Relaxed structures: Tl2VCS

Films of Tl2VCS with (11-20) faces were cut to different thicknesses. Each has the bulk's composition, and bare surfaces. Indices refer to the conventional cell of the ordered crystal (P-6m2). The in-plane lattice was held at the bulk's, and all atoms relaxed.

The (11-20) surface of Tl2VCS (P-6m2), 5.2 Å film, spin-polarized, relaxed in PBEsol:
15
Lattice="9.3152 0 0 0 6.0021 0 0 0 16.466" pbc="T T F"
S 0 2.957 6.106
Tl 1.949 4.73 6.188
Tl 7.367 4.73 6.188
V 4.658 5.163 6.695
C 4.658 3.367 6.763
C 4.658 0.229 8.233
Tl 1.798 1.895 8.233
Tl 7.518 1.895 8.233
V 4.658 2.248 8.233
S 0 5.86 8.233
C 4.658 3.367 9.703
V 4.658 5.163 9.771
Tl 1.949 4.73 10.278
Tl 7.367 4.73 10.278
S 0 2.957 10.36
